Relaxed surfaces of Pt3Ge2 (Pnma)

Miller indices refer to the conventional cell with roughly a = 12.2 Å, b = 7.5 Å, c = 6.9 Å. A slab's termination, or an adsorbate's site, needn't be the most stable one. Unless it was free, the lattice is the bulk crystal's, which may come from another functional.

A (302) slab (64 Ge and 96 Pt atoms), relaxed in r2SCAN with the first 72 atoms held:
160
Lattice="7.5756 0 0 0 32.1805 0 0 0 24.5988" pbc="T T F"
Ge 1.894 6.223 10.369
Ge 1.894 14.238 10.405
Ge 1.894 22.266 10.378
Ge 1.894 30.33 10.356
Pt 0.449 4.185 10.922
Pt 3.339 4.185 10.922
Pt 0.441 12.204 10.911
Pt 3.347 12.204 10.911
Pt 0.441 20.241 10.921
Pt 3.347 20.241 10.921
Ge 0.184 25.648 10.945
Ge 3.604 25.648 10.945
Pt 0.449 28.301 10.946
Pt 3.339 28.301 10.946
Ge 3.972 1.579 11.011
Ge 7.391 1.579 11.011
Pt 4.229 6.987 11.034
Pt 7.134 6.987 11.034
Ge 3.972 9.629 11.005
Ge 7.391 9.629 11.005
Pt 4.229 15.023 11.044
Pt 7.134 15.023 11.044
Ge 0.184 17.598 10.951
Ge 3.604 17.598 10.951
Pt 4.237 23.042 11.034
Pt 7.127 23.042 11.034
Pt 4.237 31.107 11.01
Pt 7.127 31.107 11.01
Ge 5.682 4.962 11.577
Ge 5.682 12.989 11.551
Ge 5.682 21.004 11.587
Ge 5.682 29.078 11.6
Pt 1.894 0.223 11.883
Pt 1.894 8.306 11.871
Pt 1.894 16.071 12.203
Pt 1.894 24.122 12.164
Pt 5.682 16.968 12.435
Pt 5.682 25.019 12.396
Pt 5.682 0.604 12.728
Pt 5.682 8.686 12.715
Ge 1.894 3.948 13.021
Ge 1.894 12.012 12.999
Ge 1.894 20.086 13.012
Ge 1.894 28.101 13.048
Pt 0.441 1.923 13.564
Pt 3.347 1.923 13.564
Ge 0.184 7.33 13.588
Ge 3.604 7.33 13.588
Pt 0.449 9.983 13.589
Pt 3.339 9.983 13.589
Pt 0.449 18.048 13.565
Pt 3.339 18.048 13.565
Ge 3.972 23.492 13.648
Ge 7.391 23.492 13.648
Pt 0.441 26.067 13.554
Pt 3.347 26.067 13.554
Ge 0.184 31.461 13.594
Ge 3.604 31.461 13.594
Pt 4.237 4.724 13.677
Pt 7.127 4.724 13.677
Pt 4.237 12.789 13.653
Pt 7.127 12.789 13.653
Ge 3.972 15.442 13.654
Ge 7.391 15.442 13.654
Pt 4.229 20.849 13.677
Pt 7.134 20.849 13.677
Pt 4.229 28.886 13.687
Pt 7.134 28.886 13.687
Ge 5.682 2.686 14.23
Ge 5.682 10.761 14.243
Ge 5.682 18.825 14.22
Ge 5.682 26.852 14.194
Ge 1.894 0.395 7.822
Pt 5.682 5.018 7.79
Pt 5.682 13.127 7.797
Ge 1.894 16.385 7.842
Ge 1.894 24.508 7.751
Ge 1.894 8.347 7.931
Ge 0.145 20.014 8.228
Ge 3.643 20.014 8.228
Pt 0.491 30.6 8.238
Pt 3.297 30.6 8.238
Ge 0.174 3.877 8.329
Ge 3.614 3.877 8.329
Pt 0.49 6.355 8.278
Pt 3.297 6.355 8.278
Ge 0.141 11.907 8.314
Ge 3.647 11.907 8.314
Pt 0.496 14.402 8.316
Pt 3.291 14.402 8.316
Pt 0.498 22.529 8.283
Pt 3.29 22.529 8.283
Ge 0.137 28.098 8.257
Ge 3.65 28.098 8.257
Ge 5.682 31.603 8.322
Pt 4.135 1.28 8.363
Pt 7.229 1.28 8.363
Pt 4.179 17.284 8.426
Pt 7.184 17.284 8.426
Pt 4.133 25.424 8.373
Pt 7.231 25.424 8.373
Pt 4.193 9.209 8.451
Pt 7.171 9.209 8.451
Ge 5.682 23.574 8.604
Ge 5.682 7.252 8.704
Ge 5.682 15.35 8.777
Pt 5.682 21.177 8.885
Pt 5.682 29.271 8.913
Pt 1.894 10.448 9.349
Pt 1.894 18.558 9.251
Pt 1.894 26.652 9.284
Pt 1.894 2.4 9.457
Pt 5.682 11.062 9.826
Pt 5.682 3.011 9.858
Pt 5.682 18.803 10.191
Pt 5.682 26.871 10.187
Pt 1.894 14.219 14.412
Pt 1.894 22.287 14.408
Pt 1.894 5.899 14.741
Pt 1.894 30.029 14.772
Pt 5.682 6.51 15.142
Pt 5.682 30.643 15.25
Pt 5.682 14.438 15.315
Pt 5.682 22.532 15.348
Pt 1.894 11.819 15.686
Pt 1.894 19.914 15.714
Ge 1.894 25.74 15.822
Ge 1.894 1.657 15.895
Ge 1.894 17.516 15.995
Pt 0.405 31.881 16.148
Pt 3.383 31.881 16.148
Pt 0.347 7.629 16.235
Pt 3.441 7.629 16.235
Pt 0.345 15.666 16.226
Pt 3.443 15.666 16.226
Pt 0.392 23.806 16.173
Pt 3.396 23.806 16.173
Pt 4.278 2.554 16.321
Pt 7.085 2.554 16.321
Ge 3.961 5.032 16.27
Ge 7.402 5.032 16.27
Ge 1.894 9.487 16.277
Ge 3.925 12.992 16.342
Ge 7.438 12.992 16.342
Pt 4.285 18.561 16.316
Pt 7.078 18.561 16.316
Pt 4.284 26.688 16.283
Pt 7.079 26.688 16.283
Ge 3.928 29.183 16.285
Ge 7.435 29.183 16.285
Pt 4.278 10.49 16.361
Pt 7.085 10.49 16.361
Ge 3.933 21.076 16.371
Ge 7.431 21.076 16.371
Ge 5.682 0.562 16.668
Pt 1.894 3.892 16.808
Ge 5.682 8.515 16.777
Ge 5.682 16.582 16.848
Ge 5.682 24.705 16.757
Pt 1.894 27.963 16.802

A (122) slab (80 Ge and 120 Pt atoms), relaxed in r2SCAN:
200
Lattice="10.2555 0 0 4.6595 25.1314 0 0 0 26.5291" pbc="T T F"
Pt 1.744 0.539 7.713
Ge 9.844 1.742 7.708
Pt 2.881 6.831 7.707
Ge 10.989 8.033 7.706
Pt 4.034 13.078 7.728
Ge 12.158 14.294 7.71
Pt 5.23 19.356 7.725
Ge 13.344 20.569 7.71
Pt 7.774 0.416 8.037
Pt 8.934 6.69 8.037
Ge 3.693 10.738 8.047
Ge 2.501 4.498 8.075
Ge 7.439 4.6 8.13
Ge 8.604 10.866 8.125
Pt 10.095 12.988 8.068
Ge 4.927 17.031 8.147
Pt 11.268 19.277 8.067
Pt 12.282 16.697 8.193
Pt 13.46 22.978 8.19
Ge 6.083 23.349 8.179
Pt 9.919 4.129 8.299
Pt 11.068 10.412 8.299
Ge 9.843 17.104 8.252
Pt 7.318 17.637 8.315
Ge 11.015 23.402 8.257
Pt 8.484 23.945 8.333
Pt 4.9 5.068 8.447
Pt 6.075 11.328 8.424
Ge 3.924 1.353 8.617
Ge 5.082 7.6 8.615
Ge 6.244 13.859 8.582
Ge 7.421 20.176 8.575
Pt 6 2.596 8.887
Pt 7.158 8.858 8.897
Pt 8.295 15.141 8.917
Pt 9.473 21.444 8.901
Pt 1.631 2.597 9.412
Pt 2.796 8.889 9.407
Pt 3.958 15.161 9.397
Pt 5.128 21.436 9.394
Pt 10.035 0.127 9.716
Pt 11.216 6.433 9.729
Pt 13.519 18.993 9.741
Pt 12.364 12.731 9.755
Pt 9.117 18.887 10.14
Pt 5.631 0.055 10.16
Ge 7.807 1.348 10.238
Pt 6.789 6.315 10.172
Ge 8.974 7.61 10.244
Pt 7.95 12.578 10.154
Ge 10.109 13.914 10.275
Ge 11.272 20.212 10.269
Pt 7.877 3.801 10.638
Pt 9.042 10.07 10.641
Ge 12.622 16.776 10.696
Ge 7.501 16.858 10.677
Ge 8.665 23.129 10.678
Ge 13.784 23.062 10.695
Ge 5.337 4.204 10.782
Ge 10.458 4.248 10.826
Pt 2.773 4.611 10.816
Ge 6.496 10.493 10.776
Ge 11.618 10.521 10.821
Pt 3.931 10.905 10.816
Pt 10.046 16.344 10.808
Pt 11.205 22.637 10.813
Pt 4.952 17.147 10.956
Pt 6.113 23.42 10.959
Pt 3.768 2.061 11.202
Pt 4.944 8.358 11.189
Pt 6.128 14.64 11.163
Pt 7.281 20.912 11.176
Ge 1.559 0.839 11.347
Ge 2.746 7.137 11.343
Ge 3.909 13.444 11.354
Ge 5.054 19.713 11.354
Pt 9.591 1.99 11.936
Pt 10.753 8.26 11.952
Pt 11.902 14.552 11.966
Pt 13.066 20.844 11.952
Pt 8.911 5.929 12.138
Pt 10.079 12.206 12.135
Pt 11.25 18.5 12.127
Pt 12.417 24.791 12.126
Ge 5.455 0.713 12.614
Ge 6.625 7.02 12.613
Ge 7.802 13.307 12.595
Ge 8.959 19.567 12.595
Pt 4.429 5.786 12.694
Pt 5.592 12.085 12.69
Pt 6.727 18.36 12.708
Pt 7.894 24.627 12.707
Pt 9.029 22.085 13.048
Pt 7.86 15.814 13.05
Pt 5.397 3.207 13.192
Ge 7.957 3.643 13.183
Ge 2.828 3.707 13.207
Pt 6.562 9.5 13.19
Ge 9.124 9.928 13.184
Ge 3.997 9.99 13.209
Ge 5.322 16.179 13.32
Ge 10.45 16.241 13.345
Pt 13.012 16.669 13.34
Ge 6.491 22.462 13.322
Ge 11.618 22.526 13.347
Pt 14.177 22.962 13.337
Pt 10.545 4.084 13.481
Pt 11.714 10.355 13.479
Pt 1.425 1.542 13.822
Pt 2.592 7.809 13.821
Pt 3.727 14.084 13.839
Pt 4.89 20.383 13.835
Ge 9.46 0.325 13.915
Ge 10.615 6.602 13.934
Ge 11.772 12.862 13.934
Ge 12.949 19.149 13.916
Pt 7.157 1.378 14.404
Pt 8.325 7.669 14.402
Pt 9.495 13.963 14.394
Pt 10.663 20.24 14.391
Pt 6.509 5.324 14.577
Pt 7.673 11.617 14.563
Pt 8.822 17.909 14.577
Pt 9.983 24.179 14.593
Ge 3.101 0.199 15.182
Ge 4.265 6.456 15.175
Ge 5.41 12.725 15.175
Ge 6.573 19.032 15.186
Pt 4.375 17.811 15.34
Pt 5.551 24.108 15.327
Pt 2.038 5.257 15.353
Pt 3.191 11.529 15.366
Pt 3.207 2.749 15.57
Pt 4.367 9.022 15.573
Pt 8.37 3.532 15.716
Pt 9.529 9.825 15.721
Pt 5.388 15.263 15.713
Ge 7.956 15.648 15.708
Pt 6.546 21.558 15.713
Ge 9.117 21.921 15.703
Ge 14.237 21.965 15.747
Ge 5.791 3.106 15.834
Ge 6.953 9.392 15.833
Ge 13.079 15.676 15.753
Ge 0.654 3.04 15.852
Ge 1.818 9.311 15.852
Pt 10.533 16.099 15.888
Pt 11.698 22.368 15.891
Ge 8.302 5.957 16.26
Ge 9.465 12.255 16.254
Ge 10.601 18.559 16.285
Ge 11.767 24.821 16.291
Pt 9.284 0.982 16.369
Pt 10.457 7.282 16.389
Pt 11.625 13.591 16.375
Pt 12.786 19.854 16.357
Pt 4.88 0.91 16.813
Pt 6.055 7.176 16.788
Pt 7.21 13.438 16.774
Pt 8.358 19.736 16.8
Pt 4.191 4.733 17.135
Pt 5.361 11.008 17.133
Pt 6.523 17.28 17.122
Pt 7.688 23.572 17.117
Pt 10.101 4.725 17.628
Pt 11.28 11.028 17.612
Pt 12.417 17.311 17.632
Pt 13.574 23.573 17.642
Ge 3.075 12.31 17.947
Ge 4.238 18.569 17.914
Ge 5.395 24.816 17.912
Ge 1.898 5.993 17.954
Pt 3.244 14.841 18.105
Pt 4.419 21.101 18.082
Pt 0.835 2.224 18.197
Pt 2.001 8.532 18.214
Pt 8.507 15.757 18.23
Pt 9.656 22.04 18.23
Ge 3.236 2.82 18.35
Ge 8.56 2.767 18.272
Pt 6.114 3.191 18.339
Ge 9.732 9.065 18.277
Pt 7.293 9.472 18.336
Ge 4.392 9.138 18.382
Ge 10.971 15.303 18.404
Ge 12.135 21.569 18.399
Pt 7.141 0.621 18.492
Pt 8.306 6.892 18.462
Pt 9.48 13.181 18.461
Ge 5.626 15.431 18.482
Pt 10.641 19.479 18.492
Ge 6.818 21.671 18.455
Pt 2.915 0.498 18.816
Ge 6.231 5.6 18.819
Pt 4.089 6.812 18.804
Ge 7.416 11.875 18.819
Pt 5.285 13.091 18.801
Ge 8.585 18.136 18.823
Pt 6.438 19.338 18.822
Ge 9.731 24.427 18.821

A (112) slab (64 Ge and 96 Pt atoms), relaxed in r2SCAN:
160
Lattice="14.4488 0 0 -6.5049 14.637 0 0 0 26.5383" pbc="T T F"
Ge 6.549 2.521 7.16
Ge -3.927 9.84 7.16
Pt 1.203 1.741 7.938
Pt 5.175 9.058 7.937
Pt 10.388 5.52 8.072
Pt -0.089 12.84 8.072
Pt 7.919 4.351 8.207
Pt -2.558 11.669 8.21
Pt 13.138 0.693 8.281
Pt 5.173 4.332 8.281
Pt 2.66 8.015 8.286
Pt 9.145 11.65 8.281
Pt 10.464 0.75 8.382
Pt -0.014 8.07 8.382
Ge 10.111 3.11 8.48
Ge -2.009 6.662 8.545
Ge 4.798 6.7 8.503
Ge 8.316 6.723 8.496
Ge -0.365 10.43 8.481
Ge -5.677 14.018 8.502
Ge -2.162 14.042 8.497
Ge 1.965 13.98 8.544
Ge -0.733 3.02 8.615
Ge 3.11 3.023 8.558
Ge 3.242 10.341 8.614
Ge 7.083 10.341 8.555
Pt 5.233 1.677 9.215
Pt 7.991 1.747 9.245
Pt 9.205 8.995 9.214
Pt -2.486 9.067 9.247
Pt 0.013 5.394 9.346
Pt 2.77 5.368 9.367
Pt 3.986 12.713 9.351
Pt 6.742 12.687 9.366
Pt 2.749 0.685 9.939
Pt 11.988 4.328 9.923
Pt 6.723 8.003 9.939
Pt 1.511 11.645 9.921
Ge 11.87 0.01 10.265
Ge 6.61 3.729 10.251
Ge 1.389 7.326 10.266
Ge -3.869 11.046 10.252
Pt 1.293 3.207 10.515
Pt 10.574 6.941 10.52
Pt 5.267 10.525 10.514
Pt 0.097 14.259 10.52
Pt 10.4 2.264 11.055
Pt 5.187 5.892 11.076
Pt 7.998 5.858 11.078
Pt -0.077 9.582 11.056
Pt -5.29 13.21 11.077
Pt -2.479 13.176 11.076
Pt 13.178 2.209 11.159
Pt 2.702 9.527 11.155
Ge 0.914 1.009 11.691
Ge 4.666 0.961 11.71
Ge 8.302 0.975 11.737
Ge -0.552 4.619 11.724
Ge 3.053 4.613 11.741
Ge 10.154 4.69 11.683
Ge -2.175 8.293 11.738
Ge 4.886 8.327 11.691
Ge 8.64 8.281 11.708
Ge 3.419 11.934 11.726
Ge 7.025 11.931 11.74
Ge -0.322 12.009 11.682
Pt 5.235 3.413 12.379
Pt 8.032 3.411 12.42
Pt -0.019 7.107 12.405
Pt 2.787 7.052 12.434
Pt -2.444 10.73 12.42
Pt 9.208 10.732 12.381
Pt 3.953 14.424 12.401
Pt 6.759 14.37 12.435
Pt 2.712 2.385 12.941
Pt 6.684 9.702 12.94
Pt -2.543 6.044 12.956
Pt 1.429 13.363 12.956
Ge 6.616 5.497 13.241
Ge -3.858 12.818 13.24
Ge 11.802 1.819 13.299
Ge 1.328 9.14 13.298
Pt 6.515 1.274 13.582
Pt 1.26 4.935 13.598
Pt 10.487 8.593 13.582
Pt 5.232 12.252 13.597
Pt 3.991 0.213 14.137
Pt 1.185 0.267 14.103
Pt 10.388 3.907 14.118
Pt 7.963 7.53 14.134
Pt 5.157 7.585 14.104
Pt -0.088 11.226 14.118
Pt -1.264 3.905 14.157
Pt 2.708 11.224 14.16
Ge 0.919 2.706 14.798
Ge 4.525 2.703 14.813
Ge 3.058 6.31 14.847
Ge 10.119 6.344 14.801
Ge -0.696 6.356 14.83
Ge 4.891 10.024 14.797
Ge 8.496 10.018 14.814
Ge 7.03 13.628 14.847
Ge -0.358 13.662 14.802
Ge 3.277 13.676 14.828
Ge 8.266 2.628 14.856
Ge -2.21 9.947 14.855
Pt 5.242 5.11 15.383
Pt -5.234 12.428 15.38
Pt 13.234 1.427 15.461
Pt 10.423 1.461 15.463
Pt 8.021 5.055 15.482
Pt 2.757 8.745 15.462
Pt -0.054 8.779 15.46
Pt -2.456 12.373 15.483
Pt 7.847 0.377 16.018
Pt 2.677 4.112 16.024
Pt -2.63 7.696 16.018
Pt 6.651 11.43 16.023
Ge 11.813 3.59 16.286
Ge 6.555 7.311 16.272
Ge 1.334 10.908 16.287
Ge -3.926 14.627 16.273
Pt 6.433 2.992 16.617
Pt 1.221 6.634 16.6
Pt -4.044 10.309 16.616
Pt 5.194 13.952 16.599
Pt 3.958 1.924 17.188
Pt 1.202 1.95 17.173
Pt 7.931 9.243 17.192
Pt 5.174 9.269 17.171
Pt -1.261 5.642 17.325
Pt 10.43 5.57 17.291
Pt -0.047 12.89 17.293
Pt 2.711 12.96 17.323
Ge 4.702 4.296 17.924
Ge 8.677 11.617 17.923
Ge 10.106 0.595 18.041
Ge 13.621 0.619 18.036
Ge 5.979 0.657 17.994
Ge 0.861 4.296 17.983
Ge -0.372 7.914 18.043
Ge 3.146 7.937 18.035
Ge 9.953 7.975 17.993
Ge 4.834 11.614 17.98
Ge 8.309 4.207 18.058
Ge -2.167 11.527 18.058
Pt 7.958 6.567 18.157
Pt -2.52 13.887 18.157
Pt -1.201 2.987 18.257
Pt 10.502 2.968 18.329
Pt 5.284 6.622 18.253
Pt 0.025 10.286 18.331
Pt 2.771 10.305 18.257
Pt -5.194 13.944 18.258
Pt 8.033 1.797 18.466
Pt -2.444 9.117 18.466
Pt 2.769 5.579 18.601
Pt 6.741 12.896 18.601
Ge 11.871 4.797 19.378
Ge 1.395 12.116 19.378

A (322) slab (80 Ge and 120 Pt atoms), relaxed in r2SCAN:
200
Lattice="10.2555 0 0 3.723 28.986 0 0 0 24.1177" pbc="T T F"
Ge 6.129 5.09 7.091
Ge 6.361 26.826 7.094
Ge 9.608 12.345 7.162
Ge 2.853 19.588 7.167
Ge 8.165 15.471 7.519
Ge 11.664 22.719 7.529
Pt 8.903 0.705 7.617
Ge 1.27 0.931 7.585
Pt 2.144 7.96 7.617
Ge 4.767 8.175 7.58
Ge 6.385 1.066 7.749
Pt 8.253 6.106 7.664
Ge 9.889 8.294 7.748
Pt 11.748 13.354 7.665
Pt 5.567 15.129 7.733
Ge 3.048 15.639 7.676
Pt 4.984 20.618 7.66
Pt 9.065 22.37 7.734
Ge 6.536 22.896 7.677
Pt 8.475 27.862 7.662
Pt 1.815 3.332 7.83
Pt 5.306 10.56 7.789
Pt 8.801 17.842 7.767
Pt 12.3 25.109 7.809
Pt 7.713 3.265 7.928
Pt 7.239 8.61 7.944
Pt 4.458 17.766 7.948
Pt 7.953 25.006 7.915
Pt 3.737 1.378 7.977
Pt 11.204 10.516 7.963
Pt 4.166 27.548 8.049
Pt 3.941 5.827 8.059
Ge 3.236 11.706 8.142
Pt 7.394 13.06 8.095
Pt 10.642 15.795 8.055
Ge 6.74 18.99 8.126
Pt 10.889 20.287 8.083
Pt 3.877 23.06 8.08
Ge 9.983 4.461 8.206
Ge 10.216 26.234 8.195
Ge 3.843 3.603 9.22
Ge 7.324 10.812 9.192
Ge 10.811 18.041 9.191
Ge 4.066 25.326 9.215
Pt 10.043 2.314 9.624
Pt 3.273 9.584 9.63
Pt 3.468 13.909 9.562
Pt 6.792 16.861 9.6
Pt 6.964 21.17 9.562
Pt 10.295 24.086 9.601
Pt 6.015 4.833 9.734
Pt 10.076 6.586 9.726
Pt 6.242 26.551 9.735
Pt 10.312 28.342 9.721
Ge 2.4 7.014 9.828
Pt 9.456 12.062 9.771
Pt 2.694 19.286 9.772
Ge 12.893 28.755 9.831
Ge 7.493 7.073 9.868
Ge 11.154 14.215 9.947
Ge 7.737 28.802 9.876
Ge 6.052 14.281 9.982
Ge 4.402 21.459 9.95
Ge 9.553 21.521 9.981
Pt 5.59 1.954 10.086
Pt 9.077 9.187 10.078
Pt 8.581 14.711 10.066
Pt 2.304 16.416 10.09
Pt 12.083 21.936 10.055
Pt 5.807 23.676 10.094
Pt 1.454 0.111 10.188
Pt 4.937 7.378 10.208
Pt 5.12 11.831 10.224
Pt 8.614 19.091 10.224
Pt 1.589 4.567 10.276
Pt 12.075 26.323 10.277
Ge 7.815 3.137 10.422
Ge 11.29 10.38 10.447
Ge 4.537 17.596 10.437
Ge 8.049 24.849 10.415
Ge 1.516 2.277 11.475
Ge 5.001 9.566 11.486
Ge 8.505 16.828 11.473
Ge 12.012 24.035 11.465
Pt 7.753 0.93 11.72
Pt 7.912 5.332 11.713
Pt 11.247 8.159 11.714
Pt 4.456 15.389 11.735
Pt 7.952 22.656 11.735
Pt 8.144 27.052 11.71
Pt 3.736 3.453 11.807
Pt 7.237 10.722 11.795
Pt 11.226 12.496 11.849
Pt 10.734 17.992 11.799
Pt 4.472 19.729 11.839
Pt 3.969 25.217 11.807
Ge 3.52 12.898 11.954
Ge 8.637 12.983 12.019
Ge 7.017 20.143 11.956
Ge 12.132 20.226 12.02
Ge 5.342 5.558 12.099
Ge 5.57 27.301 12.098
Ge 10.459 5.643 12.164
Ge 10.684 27.384 12.162
Pt 3.244 0.549 12.318
Pt 2.752 6.045 12.268
Pt 6.741 7.819 12.322
Pt 10.243 15.088 12.31
Pt 3.477 22.31 12.311
Pt 13.229 27.798 12.278
Pt 9.523 3.152 12.383
Pt 2.732 10.382 12.404
Pt 6.066 13.209 12.405
Pt 6.226 17.611 12.398
Pt 9.557 20.475 12.408
Pt 9.75 24.871 12.382
Ge 5.474 1.713 12.645
Ge 8.978 8.975 12.632
Ge 2.207 16.264 12.642
Ge 5.69 23.492 12.653
Ge 9.442 0.945 13.681
Ge 2.688 8.161 13.671
Ge 6.163 15.404 13.696
Ge 9.652 22.678 13.702
Pt 2.134 13.974 13.842
Pt 5.626 21.204 13.841
Pt 8.858 6.71 13.893
Pt 9.041 11.163 13.91
Pt 12.524 18.43 13.93
Pt 9.087 28.436 13.893
Pt 1.419 2.125 14.028
Pt 4.901 9.354 14.04
Pt 8.388 16.587 14.032
Pt 11.895 23.851 14.023
Pt 5.397 3.83 14.051
Ge 7.927 4.26 14.136
Pt 5.618 25.591 14.062
Ge 8.148 26.006 14.136
Ge 2.825 4.326 14.171
Ge 6.485 11.468 14.249
Ge 9.964 18.725 14.242
Ge 13.3 26.068 14.167
Pt 4.522 6.479 14.347
Ge 11.578 11.527 14.29
Ge 4.808 18.772 14.286
Pt 4.752 28.241 14.346
Pt 3.902 11.955 14.392
Pt 7.963 13.708 14.384
Pt 7.389 19.185 14.397
Pt 11.459 20.976 14.383
Pt 7.186 1.68 14.518
Pt 10.706 8.957 14.487
Pt 3.936 16.227 14.494
Pt 7.406 23.441 14.516
Pt 10.511 4.632 14.556
Pt 10.737 26.357 14.556
Ge 3.168 0.5 14.927
Ge 6.654 7.729 14.926
Ge 10.136 14.938 14.897
Ge 3.38 22.201 14.903
Ge 3.996 14.08 15.912
Ge 7.485 21.293 15.923
Pt 6.585 5.481 16.023
Ge 10.742 6.835 15.976
Pt 3.569 24.467 16.037
Pt 6.813 27.24 16.034
Ge 10.962 28.537 15.991
Pt 3.336 2.746 16.063
Pt 10.038 12.714 16.059
Pt 10.242 17.163 16.141
Pt 3.28 19.979 16.069
Pt 9.52 0.775 16.169
Pt 2.775 8.025 16.154
Pt 6.739 9.931 16.174
Pt 6.266 15.276 16.19
Pt 9.748 22.521 16.203
Pt 8.672 7.981 16.329
Pt 12.163 15.209 16.288
Pt 5.402 22.418 16.309
Pt 5.177 0.699 16.351
Ge 0.675 2.902 16.442
Pt 8.412 3.412 16.384
Ge 4.09 10.247 16.37
Ge 7.594 17.475 16.369
Ge 11.166 24.631 16.441
Pt 8.636 25.157 16.384
Pt 2.231 5.188 16.453
Ge 9.212 10.366 16.538
Pt 1.579 10.581 16.5
Pt 5.726 12.435 16.453
Ge 2.453 17.61 16.533
Pt 5.075 17.836 16.501
Pt 9.226 19.665 16.456
Pt 12.718 26.909 16.457
Ge 5.814 3.07 16.599
Ge 6.038 24.808 16.589
Ge 4.371 6.196 16.956
Ge 7.849 13.451 17.027
Ge 11.34 20.701 17.023
Ge 4.593 27.939 16.951

A (112) slab (64 Ge and 96 Pt atoms), relaxed in r2SCAN:
160
Lattice="14.4488 0 0 -6.5049 14.637 0 0 0 26.2884" pbc="T T F"
Ge 1.303 6.194 7.048
Ge -3.918 9.85 7.059
Pt 1.213 1.792 7.842
Pt 10.389 5.437 7.876
Pt 5.162 9.122 7.927
Pt -0.049 12.815 7.906
Pt 2.685 8.011 8.091
Pt -2.529 11.68 8.079
Pt 13.153 0.71 8.19
Pt 7.885 4.363 8.195
Pt -0.053 8.029 8.152
Pt 9.166 11.674 8.158
Pt 10.474 0.738 8.266
Pt 5.216 4.392 8.26
Ge -0.342 10.411 8.349
Ge -5.657 14.044 8.341
Ge -0.791 3.048 8.417
Ge 3.213 2.991 8.374
Ge 10.02 3.071 8.39
Ge -2.102 6.68 8.41
Ge 4.859 6.742 8.403
Ge 8.398 6.709 8.401
Ge 3.174 10.388 8.431
Ge -2.065 14.048 8.427
Ge 1.953 14.011 8.429
Ge 7.115 10.367 8.458
Pt -0.015 5.379 9.134
Pt 2.74 5.38 9.107
Pt 9.218 9.034 9.145
Pt -2.456 9.081 9.145
Pt 5.25 1.717 9.182
Pt 7.996 1.711 9.227
Pt 3.992 12.704 9.206
Pt 6.758 12.718 9.243
Pt 2.762 0.672 9.781
Pt 11.979 4.338 9.821
Pt 6.759 8.001 9.834
Pt 1.509 11.653 9.798
Ge 1.38 7.398 10.126
Ge -3.842 11.066 10.121
Ge 6.607 3.648 10.157
Ge 5.358 14.635 10.156
Pt 1.325 3.25 10.345
Pt 10.553 6.907 10.365
Pt 5.305 10.556 10.425
Pt 0.05 14.222 10.422
Pt 5.155 5.919 10.937
Pt -0.062 9.552 10.932
Pt -5.285 13.221 10.949
Pt 13.213 2.194 10.986
Pt 10.416 2.269 10.965
Pt 7.97 5.858 11.004
Pt 2.728 9.528 10.999
Pt -2.51 13.18 10.987
Ge 0.929 1.021 11.539
Ge 4.681 0.98 11.573
Ge 8.301 0.967 11.619
Ge -0.581 4.587 11.609
Ge 3.045 4.62 11.585
Ge 10.138 4.69 11.567
Ge -2.187 8.28 11.6
Ge 4.901 8.34 11.581
Ge 8.644 8.251 11.615
Ge 7.035 11.947 11.63
Ge -0.335 11.992 11.556
Ge 3.43 11.955 11.589
Pt -0.017 7.062 12.236
Pt 9.201 10.719 12.23
Pt 8.025 3.408 12.316
Pt 5.226 3.458 12.291
Pt 2.787 7.057 12.292
Pt -2.443 10.716 12.299
Pt 3.964 14.424 12.288
Pt 6.765 14.382 12.325
Pt 2.707 2.371 12.783
Pt -2.546 6.053 12.827
Pt 1.447 13.351 12.824
Pt 6.675 9.721 12.857
Ge 11.846 1.857 13.139
Ge 6.605 5.518 13.142
Ge 1.339 9.119 13.146
Ge -3.902 12.78 13.149
Pt 1.269 4.916 13.431
Pt 6.497 1.286 13.465
Pt 10.49 8.584 13.461
Pt 5.237 12.266 13.506
Pt 3.98 0.213 14
Pt 1.179 0.255 13.963
Pt 10.387 3.921 13.99
Pt 5.157 7.58 13.997
Pt -0.081 11.229 13.972
Pt 2.718 11.179 13.997
Pt -1.257 3.918 14.059
Pt 7.961 7.575 14.053
Ge 8.279 2.645 14.733
Ge 0.909 2.69 14.658
Ge 4.514 2.682 14.7
Ge 3.043 6.297 14.707
Ge -0.7 6.386 14.673
Ge 10.131 6.357 14.688
Ge -2.194 9.947 14.721
Ge 4.899 10.017 14.704
Ge 8.525 10.05 14.679
Ge 7.015 13.616 14.749
Ge -0.357 13.67 14.669
Ge 3.263 13.657 14.715
Pt 13.229 1.416 15.339
Pt 10.454 1.456 15.302
Pt 5.216 5.109 15.289
Pt -0.026 8.779 15.285
Pt -5.269 12.443 15.303
Pt -2.472 12.368 15.323
Pt 8.006 5.085 15.357
Pt 2.789 8.718 15.351
Pt 7.894 0.414 15.867
Pt 2.639 4.081 15.864
Pt -2.609 7.73 15.924
Pt 6.619 11.387 15.943
Ge 2.586 0.002 16.132
Ge 1.337 10.988 16.132
Ge 11.786 3.571 16.168
Ge 6.564 7.239 16.163
Pt 6.435 2.984 16.491
Pt 1.185 6.636 16.454
Pt -4.035 10.299 16.467
Pt 5.182 13.965 16.507
Pt 1.186 1.919 17.045
Pt 3.952 1.933 17.083
Pt -1.274 5.603 17.144
Pt 10.4 5.556 17.143
Pt -0.052 12.926 17.061
Pt 2.694 12.92 17.106
Pt 5.204 9.257 17.181
Pt 7.959 9.258 17.154
Ge 0.829 4.27 17.83
Ge 5.991 0.626 17.86
Ge 10.009 0.589 17.862
Ge 13.601 0.593 17.947
Ge 4.77 4.249 17.857
Ge 8.286 4.226 17.939
Ge -0.454 7.928 17.887
Ge 3.084 7.895 17.885
Ge 10.046 7.957 17.878
Ge -2.076 11.566 17.899
Ge 4.731 11.646 17.914
Ge 8.735 11.589 17.871
Pt 2.728 10.245 18.028
Pt -2.53 13.899 18.022
Pt -1.222 2.963 18.131
Pt 7.997 6.608 18.136
Pt 0.059 10.274 18.093
Pt -5.21 13.927 18.099
Pt 10.473 2.957 18.21
Pt 5.259 6.626 18.197
Pt 7.992 1.822 18.382
Pt 2.782 5.515 18.361
Pt -2.445 9.2 18.412
Pt 6.731 12.845 18.447
Ge 11.862 4.786 19.23
Ge 6.641 8.443 19.24
